Relaxed structures: YZrGe

Films of YZrGe were cut with (001) or (100) faces. Each has the bulk's composition, and bare surfaces. Indices refer to the conventional cell of the ordered crystal (I4/mmm). The in-plane lattice was held at the bulk's, and all atoms relaxed.

YZrGe (I4/mmm), relaxed in r2SCAN+SOC:
{"group": "I4/mmm", "cell": {"a": 4.154, "c": 15.959}, "sites": [["Ge", "4e", 0, 0, 0.3686], ["Y", "4e", 0, 0, 0.1765], ["Zr", "4c", 0, 0.5, 0]]}

The (001) surface of YZrGe (I4/mmm), 7.9 Å film, relaxed in r2SCAN:
6
Lattice="4.1532 0 0 0 4.1532 0 0 0 18.6212" pbc="T T F"
Y 2.077 2.077 6.556
Ge 0 0 7.21
Zr 2.077 0 9.311
Zr 0 2.077 9.311
Ge 0 0 11.411
Y 2.077 2.077 12.066

The (001) surface of YZrGe (I4/mmm), 7.9 Å film, relaxed in PBEsol:
6
Lattice="4.0909 0 0 0 4.0909 0 0 0 18.6212" pbc="T T F"
Y 2.045 2.045 6.571
Ge 0 0 7.217
Zr 2.045 0 9.311
Zr 0 2.045 9.311
Ge 0 0 11.404
Y 2.045 2.045 12.05

The (001) surface of YZrGe (I4/mmm), 7.9 Å film, relaxed in r2SCAN+SOC:
6
Lattice="4.1537 0 0 0 4.1537 0 0 0 18.6212" pbc="T T F"
Y 2.077 2.077 6.557
Ge 0 0 7.211
Zr 2.077 0 9.311
Zr 0 2.077 9.311
Ge 0 0 11.411
Y 2.077 2.077 12.065

The (100) surface of YZrGe (I4/mmm), 8.2 Å film, relaxed in r2SCAN:
24
Lattice="15.9607 0 0 0 4.1532 0 0 0 19.1395" pbc="T T F"
Zr 7.98 0 6.343
Zr 0 0 6.441
Y 5.025 2.077 6.453
Y 10.936 2.077 6.453
Ge 1.957 2.077 6.687
Ge 14.004 2.077 6.687
Ge 5.878 0 8.319
Ge 10.083 0 8.319
Zr 7.98 2.077 8.325
Y 2.78 0 8.637
Y 13.18 0 8.637
Zr 0 2.077 8.748
Zr 7.98 0 10.392
Y 5.2 2.077 10.503
Y 10.761 2.077 10.503
Zr 0 0 10.815
Ge 2.102 2.077 10.821
Ge 13.858 2.077 10.821
Ge 6.024 0 12.453
Ge 9.937 0 12.453
Y 2.956 0 12.686
Y 13.005 0 12.686
Zr 7.98 2.077 12.698
Zr 0 2.077 12.796

The (100) surface of YZrGe (I4/mmm), 8.2 Å film, relaxed in PBEsol:
24
Lattice="15.8652 0 0 0 4.0909 0 0 0 19.1395" pbc="T T F"
Zr 7.933 0 6.405
Zr 0 0 6.454
Y 5.014 2.045 6.502
Y 10.851 2.045 6.502
Ge 1.964 2.045 6.685
Ge 13.901 2.045 6.685
Ge 5.856 0 8.366
Ge 10.009 0 8.366
Zr 7.933 2.045 8.38
Y 2.786 0 8.636
Y 13.079 0 8.636
Zr 0 2.045 8.704
Zr 7.933 0 10.436
Y 5.147 2.045 10.504
Y 10.718 2.045 10.504
Zr 0 0 10.759
Ge 2.076 2.045 10.773
Ge 13.789 2.045 10.773
Ge 5.969 0 12.454
Ge 9.896 0 12.454
Y 2.919 0 12.638
Y 12.947 0 12.638
Zr 0 2.045 12.734
Zr 7.933 2.045 12.686

The (100) surface of YZrGe (I4/mmm), 8.2 Å film, relaxed in r2SCAN+SOC:
24
Lattice="15.9599 0 0 0 4.1537 0 0 0 19.1395" pbc="T T F"
Zr 7.98 0 6.341
Zr 0 0 6.444
Y 5.022 2.077 6.453
Y 10.938 2.077 6.453
Ge 1.956 2.077 6.69
Ge 14.004 2.077 6.69
Ge 5.877 0 8.318
Ge 10.083 0 8.318
Zr 7.98 2.077 8.321
Y 2.78 0 8.638
Y 13.18 0 8.638
Zr 0 2.077 8.751
Zr 7.98 0 10.389
Y 5.2 2.077 10.501
Y 10.76 2.077 10.501
Zr 0 0 10.818
Ge 2.103 2.077 10.822
Ge 13.857 2.077 10.822
Ge 6.024 0 12.45
Ge 9.936 0 12.45
Y 2.958 0 12.686
Y 13.002 0 12.686
Zr 7.98 2.077 12.696
Zr 0 2.077 12.798
